Relaxed point defects in HgZn3Se4 (Pmn21)

Each is one defect in a periodic cell, named by the atoms that it adds and removes. Nearby atoms may have rearranged, and its site needn't be the most stable one. Unless it was free, the lattice is the bulk crystal's, which may come from another functional.

Au in place of one Zn atom (AuHg6Se24Zn17, charge +1), loosely relaxed in r2SCAN+rVV10:
48
Lattice="0 7.0309 -6.6899 8.1273 0 -6.6899 -8.1273 -7.0309 -6.6899" pbc="T T T"
Se 0.011 1.108 -17.435
Zn 0.011 -1.228 -16.738
Zn 2.05 2.27 -16.739
Se 0.005 -1.339 -14.297
Se 2.127 2.379 -14.298
Se -4.064 -1.113 -14.108
Zn -2.07 -2.392 -13.532
Hg -0.012 -5.887 -13.39
Zn 2.033 -2.411 -13.445
Zn -4.065 1.232 -13.423
Zn 4.043 1.197 -13.394
Zn 6.11 4.662 -13.398
Hg -0.035 1.148 -13.347
Se -1.909 -2.427 -11.104
Se -4.036 -5.656 -10.971
Se 1.983 -2.529 -10.99
Se -6.189 -2.392 -10.978
Se -4.049 1.307 -10.975
Se 4.019 1.336 -10.955
Se 6.212 4.639 -10.961
Se 1.918 4.622 -10.941
Se -0.113 1.242 -10.706
Zn -6.092 -4.656 -10.093
Zn -1.976 -4.674 -10.083
Hg -4.017 -1.18 -10.05
Zn 6.067 2.365 -10.09
Hg 4.06 5.901 -10.051
Au 0.036 -1.209 -10.037
Hg 4.029 -1.142 -9.999
Zn -2.112 2.448 -10.047
Zn 1.995 2.359 -10.032
Se -5.991 -4.66 -7.656
Se 5.966 2.362 -7.655
Se -2.144 -4.596 -7.645
Se -2.179 2.404 -7.608
Se 2.138 2.402 -7.609
Se 0.01 5.673 -7.607
Se 0.1 -1.274 -7.497
Se -4.06 -1.151 -7.391
Se 4.084 -1.142 -7.368
Zn 2.089 -2.392 -6.684
Zn -2.015 -2.332 -6.745
Zn 4.054 1.213 -6.715
Zn 2.062 4.678 -6.733
Hg -0.027 1.218 -6.62
Se -1.925 -2.346 -4.298
Se -0.007 1.15 -4
Zn 0.004 -1.201 -3.35

Au in place of one Zn atom (AuHg6Se24Zn17, charge +3), relaxed in r2SCAN+rVV10:
48
Lattice="0 7.0309 -6.6899 8.1273 0 -6.6899 -8.1273 -7.0309 -6.6899" pbc="T T T"
Se -0.12 1.143 -17.455
Zn -0.011 -1.209 -16.753
Au 1.988 2.321 -16.751
Se -0.044 -1.319 -14.311
Se 2.151 2.368 -14.244
Se -4.094 -1.108 -14.051
Zn 1.998 -2.336 -13.477
Hg -0.047 -5.878 -13.447
Zn -2.083 -2.356 -13.422
Zn -4.106 1.243 -13.405
Zn 4.085 1.197 -13.368
Zn 6.069 4.662 -13.409
Hg -0.055 1.142 -13.34
Se -4.123 -5.695 -10.961
Se -1.915 -2.395 -10.976
Se 1.915 -2.354 -11.016
Se 1.921 4.623 -10.96
Se 6.185 4.645 -10.963
Se -6.205 -2.365 -10.949
Se -3.966 1.33 -10.932
Se 4.06 1.343 -10.936
Se 0.039 1.133 -10.722
Zn -6.135 -4.64 -10.071
Zn -2.124 -4.647 -10.093
Zn -0.009 -1.212 -10.053
Zn 6.106 2.368 -10.063
Hg -4.045 -1.17 -9.996
Hg 4.067 -1.148 -10.012
Zn -1.954 2.389 -10.042
Zn 2.04 2.379 -10.035
Hg 4.049 5.9 -10.01
Se -6.017 -4.619 -7.617
Se -2.163 -4.637 -7.62
Se -0.002 -1.335 -7.614
Se -2.145 2.39 -7.608
Se 2.117 2.415 -7.605
Se 5.939 2.413 -7.624
Se -0.014 5.683 -7.598
Se -4.065 -1.144 -7.365
Se 4.055 -1.134 -7.387
Zn -2.031 -2.371 -6.723
Zn 2.027 -2.327 -6.718
Zn 4.031 1.225 -6.714
Zn 2.024 4.68 -6.703
Hg -0.006 1.15 -6.644
Se -1.924 -2.389 -4.275
Se -0.016 1.135 -4.018
Zn -0.002 -1.212 -3.359

Au in place of one Zn atom (AuHg6Se24Zn17, charge -1), loosely relaxed in r2SCAN+rVV10:
48
Lattice="0 7.0309 -6.6899 8.1273 0 -6.6899 -8.1273 -7.0309 -6.6899" pbc="T T T"
Se -0.165 1.027 -17.49
Zn -0.024 -1.251 -16.77
Au 1.9 2.337 -16.793
Se 0.005 -1.335 -14.331
Se 2.155 2.388 -14.224
Se -4.047 -1.158 -14.098
Hg -0.025 -5.893 -13.394
Zn -2.008 -2.373 -13.434
Zn 2.064 -2.334 -13.448
Zn -4.026 1.199 -13.439
Zn 4.055 1.192 -13.386
Zn 6.099 4.64 -13.449
Hg 0.021 1.176 -13.337
Se -4.122 -5.679 -10.969
Se -6.187 -2.386 -10.968
Se -1.894 -2.427 -10.994
Se 1.925 -2.282 -11.039
Se -3.981 1.359 -11.035
Se 4.075 1.357 -10.951
Se 6.199 4.595 -11.005
Se 1.923 4.647 -10.945
Se -0.001 1.142 -10.692
Zn -2.06 -4.684 -10.111
Zn -6.14 -4.644 -10.057
Zn 0.012 -1.214 -10.069
Hg -4.005 -1.064 -10.102
Zn -2.018 2.39 -10.107
Zn 2.03 2.374 -10.083
Zn 6.098 2.357 -10.085
Hg 4.09 5.893 -10.055
Hg 4.023 -1.145 -10.03
Se -2.131 -4.642 -7.666
Se -5.984 -4.641 -7.622
Se 0.032 -1.369 -7.616
Se -2.171 2.381 -7.647
Se 2.134 2.386 -7.63
Se 5.956 2.394 -7.647
Se 0.015 5.652 -7.632
Se -4.031 -1.138 -7.439
Se 4.079 -1.139 -7.378
Zn -2.027 -2.379 -6.758
Zn 2.07 -2.393 -6.694
Hg -0.037 1.132 -6.713
Zn 4.053 1.21 -6.716
Zn 2.059 4.654 -6.723
Se -1.926 -2.369 -4.303
Se -0.013 1.125 -4.054
Zn -0.01 -1.217 -3.375

Au in place of one Zn atom (AuHg6Se24Zn17, atomic moments summing to 0.7 μB), loosely relaxed in r2SCAN+rVV10:
48
Lattice="0 7.0309 -6.6899 8.1273 0 -6.6899 -8.1273 -7.0309 -6.6899" pbc="T T T"
Se -0.118 1.133 -17.434
Zn -0.002 -1.201 -16.748
Au 2.021 2.361 -16.733
Se -0.01 -1.337 -14.321
Se 2.129 2.324 -14.183
Se -4.058 -1.14 -14.068
Zn 2.051 -2.35 -13.504
Hg -0.018 -5.876 -13.367
Zn -2.029 -2.378 -13.436
Zn -4.042 1.221 -13.43
Zn 4.069 1.183 -13.36
Zn 6.104 4.653 -13.425
Hg -0.05 1.14 -13.312
Se 1.914 -2.336 -11.079
Se -4.107 -5.689 -10.965
Se -6.192 -2.37 -10.956
Se -1.917 -2.397 -10.995
Se -3.932 1.362 -11.013
Se 6.21 4.638 -10.977
Se 4.082 1.328 -10.924
Se 1.924 4.625 -10.945
Se 0.03 1.11 -10.682
Zn -6.126 -4.641 -10.07
Zn -2.092 -4.64 -10.093
Zn 0.004 -1.245 -10.058
Zn -1.962 2.38 -10.059
Zn 2.042 2.362 -10.06
Zn 6.111 2.373 -10.071
Hg 4.052 -1.181 -10.023
Hg -4.034 -1.084 -10.048
Hg 4.065 5.892 -10.018
Se -5.99 -4.648 -7.631
Se -2.143 -4.627 -7.648
Se 0.034 -1.371 -7.613
Se -2.161 2.384 -7.614
Se 2.138 2.393 -7.615
Se 5.961 2.387 -7.633
Se 0.016 5.679 -7.604
Se 4.065 -1.159 -7.376
Se -4.026 -1.145 -7.402
Zn -2.008 -2.376 -6.725
Zn 2.053 -2.405 -6.698
Hg -0.019 1.132 -6.692
Zn 4.052 1.202 -6.714
Zn 2.055 4.659 -6.71
Se -1.899 -2.385 -4.276
Se -0.005 1.136 -4.041
Zn 0.012 -1.202 -3.351

Au in place of one Zn atom (AuHg6Se24Zn17, charge +2, atomic moments summing to 0.7 μB), relaxed in r2SCAN+rVV10:
48
Lattice="0 7.0309 -6.6899 8.1273 0 -6.6899 -8.1273 -7.0309 -6.6899" pbc="T T T"
Se -0.119 1.134 -17.459
Au 2.008 2.309 -16.793
Zn 0.005 -1.214 -16.746
Se -0.013 -1.327 -14.317
Se 2.159 2.349 -14.258
Se -4.068 -1.121 -14.063
Zn 2.033 -2.345 -13.487
Hg -0.024 -5.876 -13.433
Zn -2.049 -2.359 -13.431
Zn -4.074 1.231 -13.409
Zn 4.095 1.203 -13.379
Zn 6.102 4.666 -13.413
Hg -0.045 1.143 -13.344
Se -4.099 -5.693 -10.97
Se -6.194 -2.368 -10.963
Se -1.907 -2.391 -10.989
Se 1.924 -2.354 -11.04
Se -3.929 1.337 -10.956
Se 1.929 4.623 -10.972
Se 6.201 4.644 -10.97
Se 4.085 1.332 -10.948
Se 0.066 1.122 -10.722
Zn -6.114 -4.644 -10.08
Zn -2.103 -4.636 -10.087
Zn 0.004 -1.225 -10.055
Zn 6.121 2.367 -10.066
Hg -4.041 -1.154 -10.01
Hg 4.076 -1.158 -10.017
Zn -1.921 2.38 -10.04
Zn 2.071 2.378 -10.048
Hg 4.056 5.898 -10.015
Se -5.993 -4.631 -7.631
Se -2.15 -4.629 -7.63
Se 0.023 -1.348 -7.62
Se -2.13 2.395 -7.612
Se 2.138 2.403 -7.617
Se 5.958 2.407 -7.632
Se 0.014 5.682 -7.609
Se -4.039 -1.14 -7.378
Se 4.074 -1.147 -7.39
Zn -2.009 -2.366 -6.723
Zn 2.049 -2.359 -6.726
Hg 0.005 1.143 -6.662
Zn 4.052 1.217 -6.717
Zn 2.05 4.668 -6.717
Se -1.911 -2.397 -4.279
Se 0 1.133 -4.029
Zn 0.01 -1.214 -3.359
